Relaxed surfaces of SnCa4S5 (C2/m)

Miller indices refer to the conventional cell with roughly a = 13.4 Å, b = 4.0 Å, c = 9.9 Å, beta = 119.5°. A slab's termination, or an adsorbate's site, needn't be the most stable one. Unless it was free, the lattice is the bulk crystal's, which may come from another functional.

A (101) slab (16 Ca, 20 S and 4 Sn atoms), relaxed in r2SCAN:
40
Lattice="4.045 0 0 0 20.3215 0 0 0 23.7026" pbc="T T F"
S 0 12.182 7.518
S 0 16.219 7.51
Sn 2.022 2.066 7.579
S 0 8.144 7.557
Ca 2.022 10.157 7.603
Ca 2.022 14.164 7.642
S 0 20.234 7.604
S 0 4.181 7.653
Ca 2.022 6.158 7.694
Ca 2.022 18.277 7.658
S 2.022 2.075 10.306
Sn 0 16.233 10.323
Ca 0 0.007 10.365
Ca 0 4.119 10.399
Ca 0 8.159 10.424
S 2.022 10.147 10.358
Ca 0 12.134 10.4
S 2.022 14.138 10.413
S 2.022 18.344 10.423
S 2.022 6.11 10.497
S 0 0.004 13.206
Ca 2.022 1.994 13.304
Ca 2.022 6.106 13.338
S 0 8.091 13.279
S 0 12.297 13.289
Ca 2.022 14.301 13.303
S 0 16.288 13.345
Ca 2.022 18.276 13.278
S 0 4.038 13.397
Sn 2.022 10.202 13.38
S 2.022 1.933 16.05
Ca 0 8.157 16.045
Ca 0 20.277 16.009
Sn 0 4.047 16.123
S 2.022 6.201 16.099
Ca 0 12.271 16.061
Ca 0 16.277 16.099
S 2.022 18.291 16.146
S 2.022 10.216 16.192
S 2.022 14.253 16.184

A (31-2) slab (16 Ca, 20 S and 4 Sn atoms), relaxed in r2SCAN:
40
Lattice="9.0657 0 0 0.0006 9.0719 0 0 0 23.7283" pbc="T T F"
S 1.833 3.624 7.549
S 0.054 0.036 7.583
S 5.46 1.878 7.606
S 7.261 5.382 7.601
Ca 0.856 6.316 7.585
S 3.51 7.238 7.565
Sn 6.494 8.233 7.6
Ca 2.773 0.95 7.671
Ca 8.189 2.727 7.691
Ca 4.539 4.56 7.674
S 0.888 6.353 10.313
Sn 3.522 7.233 10.252
S 6.47 8.193 10.296
Ca 0.075 0.019 10.419
S 2.738 0.974 10.44
Ca 5.475 1.81 10.413
Ca 1.821 3.672 10.416
Ca 7.263 5.446 10.408
S 8.186 2.744 10.476
S 4.56 4.514 10.452
S 0.036 0.049 13.276
Ca 2.775 0.891 13.312
S 5.475 1.819 13.253
Ca 8.187 2.754 13.315
S 1.857 3.59 13.288
Ca 4.521 4.545 13.309
Ca 6.399 8.19 13.321
S 7.192 5.442 13.433
S 3.708 7.283 13.415
Sn 1.074 6.403 13.477
Ca 5.473 1.837 16.037
Ca 0.057 0.004 16.054
S 8.202 2.686 16.122
Ca 1.823 3.614 16.057
S 4.542 4.528 16.145
Sn 7.168 5.403 16.128
Ca 3.741 7.32 16.143
S 6.401 8.254 16.127
S 2.763 0.94 16.179
S 1.087 6.398 16.163

A (001) slab (16 Ca, 20 S and 4 Sn atoms), relaxed in r2SCAN:
40
Lattice="7.033 0 0 2.3265 7.7482 0 0 0 32.3282" pbc="T T F"
Sn 2.776 7.656 7.708
S 2.462 1.244 8.484
S 3.635 5.382 8.457
Ca 4.63 2.89 9.307
Ca 5.867 6.642 9.418
S 5.946 0.357 9.976
S 6.966 4.208 10.167
Ca 1.183 1.795 10.92
Ca 2.314 5.599 10.914
S 3.512 3.157 11.832
S 4.675 7.056 11.891
Ca 4.679 0.707 12.729
Ca 5.844 4.579 12.711
S 7.024 2.101 13.528
S 8.207 5.995 13.503
Ca 2.302 3.535 14.414
Ca 3.475 7.401 14.423
S 3.466 1.087 15.262
S 4.62 4.932 15.279
Sn 5.853 2.467 16.152
Sn 7.051 6.329 16.177
S 1.251 3.864 17.049
S 2.405 7.708 17.066
Ca 2.396 1.395 17.905
Ca 3.569 5.261 17.914
S 4.697 2.8 18.825
S 5.88 6.694 18.8
Ca 5.899 0.34 19.599
Ca 7.06 4.216 19.617
S 1.197 1.739 20.437
S 2.359 5.639 20.496
Ca 3.557 3.197 21.414
Ca 4.688 7.001 21.408
S 5.938 4.587 22.161
S 4.632 0.69 22.352
Ca 7.038 2.153 22.91
Ca 8.274 5.905 23.021
S 3.409 7.552 23.844
S 2.236 3.413 23.872
Sn 3.095 1.14 24.62

A (201) slab (24 Ca, 30 S and 6 Sn atoms), relaxed in r2SCAN:
60
Lattice="8.09 0 0 2.0225 14.5133 0 0 0 27.0696" pbc="T T F"
Sn 2.023 13.959 7.557
S 3.917 12.321 7.975
S 8.219 12.321 7.974
Ca 6.067 10.533 8.419
Ca 2.023 10.406 8.513
S 4.073 8.458 8.722
S 8.063 8.46 8.718
Ca 2.016 6.5 9.236
Ca 6.074 6.501 9.244
S 8.092 4.526 9.491
S 4.042 4.554 9.488
Ca 2.063 2.604 9.936
Ca 6.026 2.605 9.935
S 8.09 0.556 10.097
S 4.045 0.647 10.338
Ca 4.089 13.158 10.665
Ca 8.046 13.158 10.664
S 6.069 11.167 11.1
S 2.021 11.166 11.176
Sn 4.045 9.078 11.473
Sn 8.091 9.088 11.475
S 2.023 7.028 11.95
S 6.066 7.017 11.962
Ca 4.045 5.048 12.334
Ca 8.09 5.047 12.326
S 2.006 3.071 12.647
S 6.084 3.071 12.644
Ca 4.046 1.121 13.117
Ca 8.089 1.113 13.139
S 4.032 13.659 13.534
S 8.103 13.659 13.535
Ca 2.023 11.692 13.931
Ca 6.067 11.683 13.953
S 4.028 9.734 14.426
S 8.107 9.733 14.423
Ca 2.022 7.758 14.744
Ca 6.068 7.756 14.736
S 4.046 5.787 15.108
S 8.089 5.776 15.119
Sn 2.021 3.717 15.594
Sn 6.067 3.726 15.597
S 8.092 1.638 15.893
S 4.044 1.637 15.97
Ca 4.089 14.159 16.405
Ca 8.046 14.16 16.404
S 6.068 12.157 16.732
S 2.023 12.249 16.973
Ca 4.086 10.199 17.134
Ca 8.049 10.2 17.133
S 2.02 8.278 17.578
S 6.07 8.251 17.582
Ca 4.039 6.303 17.825
Ca 8.097 6.304 17.834
S 6.04 4.346 18.348
S 2.049 4.345 18.352
Ca 8.089 2.398 18.557
Ca 4.045 2.271 18.651
S 1.893 0.484 19.096
S 6.196 0.483 19.095
Sn 2.022 13.359 19.513
